Relaxed surfaces of CaNbBO (Cmcm)

Miller indices refer to the conventional cell with roughly a = 3.3 Å, b = 18.9 Å, c = 3.2 Å. A slab's termination, or an adsorbate's site, needn't be the most stable one. Unless it was free, the lattice is the bulk crystal's, which may come from another functional.

A (010) slab with Ca2O2 beyond the crystal's formula (2 B, 4 Ca, 2 Nb and 4 O atoms), relaxed in r2SCAN:
12
Lattice="3.2834 0 0 0 3.3747 0 0 0 26.6678" pbc="T T F"
Ca 0.821 0 7.533
O 2.463 1.687 7.563
O 0.821 0 9.936
Ca 2.463 1.687 9.926
Nb 0.821 0 12.217
B 2.463 1.687 12.743
B 0.821 1.687 13.925
Nb 2.463 0 14.451
O 2.463 0 16.732
Ca 0.821 1.687 16.742
Ca 2.463 0 19.135
O 0.821 1.687 19.105

A (010) slab (4 B, 4 Ca, 4 Nb and 4 O atoms), relaxed in r2SCAN:
16
Lattice="3.2834 0 0 0 3.3747 0 0 0 31.0348" pbc="T T F"
Ca 2.463 1.687 7.433
O 0.821 0 7.61
Nb 0.821 0 9.788
B 2.463 1.687 10.329
B 0.821 1.687 11.506
Nb 2.463 0 12.036
O 2.463 0 14.297
Ca 0.821 1.687 14.318
Ca 2.463 0 16.716
O 0.821 1.687 16.737
Nb 0.821 1.687 18.999
B 2.463 0 19.529
B 0.821 0 20.706
Nb 2.463 1.687 21.247
O 2.463 1.687 23.425
Ca 0.821 0 23.602

A (010) slab with Ca4O2 beyond the crystal's formula (4 B, 8 Ca, 4 Nb and 6 O atoms), relaxed in r2SCAN:
22
Lattice="3.3747 0 0 0 6.5669 0 0 0 26.6678" pbc="T T F"
Ca 0 5.63 7.198
Ca 0 2.339 7.41
O 1.687 0.686 7.504
O 1.687 3.999 7.492
Ca 1.687 3.956 9.842
Ca 1.687 0.742 9.877
O 0 2.341 9.872
Nb 0 2.398 12.156
Nb 0 5.67 12.276
B 1.687 3.911 12.664
B 1.687 0.773 12.789
B 1.687 2.51 13.879
B 1.687 5.939 14.003
Nb 0 4.18 14.392
Nb 0 0.886 14.512
O 0 0.942 16.796
Ca 1.687 2.542 16.791
Ca 1.687 5.894 16.826
O 1.687 2.597 19.164
O 1.687 5.852 19.176
Ca 0 0.945 19.258
Ca 0 4.221 19.47
